Relaxed surfaces of MgGeGa2N4 (I-42m)

Miller indices refer to the conventional cell with roughly a = 4.6 Å, c = 8.8 Å. A slab's termination, or an adsorbate's site, needn't be the most stable one. Unless it was free, the lattice is the bulk crystal's, which may come from another functional.

A (110) slab (8 Ga, 4 Ge, 4 Mg and 16 N atoms), relaxed in r2SCAN with the first 16 atoms held:
32
Lattice="5.4664 0 0 -1.6386 5.215 0 0 0 25.7574" pbc="T T F"
Mg 0 0 10.394
N 0.132 2.054 10.394
Ge 1.914 2.607 10.394
N 1.908 4.473 10.394
N 2.808 1.951 11.895
Ga 2.733 0 12.012
Ga -0.819 2.607 12.012
N -0.745 4.559 12.128
Ge 0 0 13.629
N -0.006 1.866 13.629
Mg 1.914 2.607 13.629
N 2.046 4.661 13.629
N -0.745 4.559 15.13
Ga 2.733 0 15.246
Ga -0.819 2.607 15.246
N 2.808 1.951 15.363
N 0.023 1.885 7.166
Mg 1.856 2.65 7.196
N 2.037 4.628 7.166
Ge 5.255 0.155 7.407
N -0.726 4.545 8.615
Ga 2.729 0.001 8.75
Ga 4.645 2.611 8.75
N 2.813 1.948 8.884
Mg 5.453 0.01 16.937
N 0.15 2.034 16.866
Ge 1.917 2.605 16.889
N 1.933 4.463 16.866
Ga 2.54 0.071 18.288
Ga 4.522 2.77 18.288
N 2.839 1.929 18.366
N -0.718 4.54 18.655

A (102) slab (14 Ga, 7 Ge, 7 Mg and 28 N atoms), relaxed in r2SCAN:
56
Lattice="4.5743 0 0 0 12.7033 0 0 0 23.9655" pbc="T T F"
N 1.065 3.045 7.142
N 1.342 6.205 7.122
Mg 2.173 1.411 7.206
N 1.238 9.255 7.277
N 1.119 12.427 7.265
Ga 2.083 4.515 7.438
Ge 2.127 7.718 7.492
Ga 2.102 10.904 7.484
Ga 0.038 2.916 8.736
Mg 0.007 6.079 8.739
N 3.545 10.919 8.731
Ge 0.034 12.488 8.738
N 3.521 1.289 8.796
N 3.414 7.764 8.79
Ga 0 9.299 8.811
N 3.387 4.452 8.881
N 1.239 2.928 10.346
N 1.063 12.474 10.332
Ga 2.304 1.296 10.352
Ge 2.31 4.446 10.421
N 1.242 5.995 10.443
Ga 2.304 7.623 10.448
N 1.098 9.169 10.446
Mg 2.311 10.847 10.42
N 3.553 7.637 11.927
N 3.362 1.163 12.006
Mg 0.016 2.82 11.983
N 3.362 4.478 11.96
Ga 0.029 5.973 11.989
Ge 0.034 9.172 11.983
N 3.553 10.707 12.038
Ga 0.029 12.371 11.977
Ge 2.31 1.195 13.545
Mg 2.311 7.497 13.545
N 1.098 9.175 13.519
Ga 2.304 10.722 13.518
N 1.242 12.35 13.522
N 1.239 2.713 13.619
Ga 2.304 4.345 13.613
N 1.063 5.871 13.633
N 3.387 1.189 15.085
Ga 0.038 2.725 15.23
N 3.521 4.352 15.17
Ge 0.034 5.856 15.227
N 3.545 7.426 15.235
Ga 0 9.045 15.155
N 3.414 10.581 15.176
Mg 0.007 12.266 15.227
Ga 2.083 1.126 16.528
Ga 2.102 7.44 16.482
Ge 2.127 10.626 16.473
N 1.119 5.917 16.7
N 1.238 9.089 16.688
N 1.065 2.596 16.824
Mg 2.173 4.23 16.759
N 1.342 12.139 16.843

A (103) slab (20 Ga, 10 Ge, 10 Mg and 40 N atoms), relaxed in r2SCAN:
80
Lattice="4.5743 0 0 0 16.3093 0 0 0 26.6796" pbc="T T F"
Ge 4.274 2.234 7.306
N 3.535 3.882 7.535
Ga 4.323 5.488 8.048
N 1.894 11.34 8.032
N 1.262 14.853 8.05
N 3.355 7.06 8.137
Ga 2.219 13.244 8.111
Mg 2.252 0.287 8.222
Mg 4.265 8.804 8.39
N 1.11 2.04 8.553
N 3.053 10.554 8.729
Ga 2.228 3.579 8.952
Ga 0.113 11.627 9.161
N 1.211 5.226 9.252
N 3.685 13.268 9.318
Ge 0.122 14.797 9.502
Ge 2.241 6.778 9.566
N 3.584 -0.001 9.81
N 1.137 8.272 9.921
Ga 0.012 1.637 10.182
Ga 2.239 9.836 10.369
N 3.351 3.132 10.552
N 1.06 11.274 10.803
Mg 4.545 4.785 10.892
Mg 2.343 12.891 10.942
N 3.285 6.427 11.122
N 1.106 14.545 11.088
Ga 2.334 16.026 11.345
Ga 4.547 7.88 11.483
N 1.25 1.338 11.659
N 3.501 9.486 11.82
Ge 2.289 2.838 12.068
Ge 4.565 10.968 12.251
N 1.219 4.326 12.458
N 3.53 12.475 12.539
Ga 2.272 5.963 12.718
Ga 0.023 14.113 12.655
N 3.366 15.614 12.94
N 1.043 7.442 13.08
Mg 0.002 0.93 13.257
Mg 2.29 9.053 13.422
N 3.33 2.541 13.6
N 1.079 10.678 13.739
Ga 4.559 4.019 13.962
Ga 2.31 12.179 14.024
N 1.243 13.816 14.141
N 3.506 5.656 14.221
Ge 2.278 15.324 14.428
Ge 0.002 7.144 14.612
N 1.213 0.497 14.86
N 3.537 8.644 15.02
Ga 2.26 2.103 15.196
Ga 0.047 10.265 15.335
N 0.998 3.556 15.558
N 3.393 11.746 15.591
Mg 0.056 13.401 15.738
Mg 2.258 5.197 15.788
N 3.347 15.017 15.876
N 1.064 6.85 16.128
Ga 4.526 0.147 16.311
Ga 2.299 8.346 16.497
N 3.424 1.71 16.759
N 1.297 9.983 16.869
Ge 4.528 3.205 17.114
Ge 2.409 11.495 17.177
N 3.499 4.757 17.428
N 1.398 13.024 17.361
Ga 2.4 14.665 17.519
Ga 4.515 6.404 17.728
N 0.766 15.738 17.951
N 3.397 7.943 18.127
Mg 1.978 1.178 18.29
N 1.068 2.922 18.543
Mg 4.539 9.695 18.458
Ga 2.036 4.494 18.632
N 3.549 11.439 18.63
Ga 4.506 13.048 18.568
N 4.181 14.951 18.647
N 1.248 6.101 19.144
Ge 1.987 7.749 19.374

A (112) slab (16 Ga, 8 Ge, 8 Mg and 32 N atoms), relaxed in r2SCAN with the first 24 atoms held:
64
Lattice="5.4664 0 0 0 12.938 0 0 0 24.75" pbc="T T F"
Ge 3.553 0 10.509
Ga 0.819 1.617 10.509
Mg 3.553 3.234 10.509
Ga 0.819 4.852 10.509
Ge 3.553 6.469 10.509
Ga 0.819 8.086 10.509
Mg 3.553 9.703 10.509
Ga 0.819 11.321 10.509
N 3.558 0 12.375
N 3.558 6.469 12.375
N 0.745 1.734 12.461
N 0.745 4.735 12.461
N 0.745 8.203 12.461
N 0.745 11.204 12.461
N 3.42 3.234 12.563
N 3.42 9.703 12.563
Mg 1.639 0 13.117
Ga 4.372 1.617 13.117
Ge 1.639 3.234 13.117
Ga 4.372 4.852 13.117
Mg 1.639 6.469 13.117
Ga 4.372 8.086 13.117
Ge 1.639 9.703 13.117
Ga 4.372 11.321 13.117
N 1.951 0 7.422
N 1.767 3.217 7.393
N 4.619 4.745 7.369
N 4.619 8.193 7.369
N 1.767 9.721 7.393
N 4.573 1.757 7.505
N 4.573 11.181 7.505
Mg 5.453 0 7.695
Ga 2.742 1.621 7.84
Ga 2.742 11.317 7.84
Ge 0.028 3.245 7.917
Mg 5.297 6.469 7.901
Ge 0.028 9.693 7.917
Ga 2.922 4.492 7.97
Ga 2.922 8.446 7.97
N 2.652 1.509 9.939
N 0.024 3.245 9.863
N 2.644 4.991 9.861
N 2.644 7.947 9.861
N 0.024 9.693 9.863
N 2.652 11.429 9.939
N 5.334 0 10.01
N 5.346 6.469 10.005
N 4.27 4.893 15.003
N 4.27 8.045 15.003
N 4.342 1.498 15.13
N 4.342 11.44 15.13
N 1.696 3.29 15.176
N 1.696 9.648 15.176
N 1.526 0 15.302
N 1.261 6.469 15.273
Ga 2.507 1.603 15.456
Ga 2.507 11.335 15.456
Mg 5.201 3.246 15.573
Mg 5.201 9.692 15.573
Ga 2.523 5.079 15.836
Ge 4.903 6.469 15.764
Ga 2.523 7.859 15.836
Ge 5.145 0 16.13
N 3.447 6.469 17.002
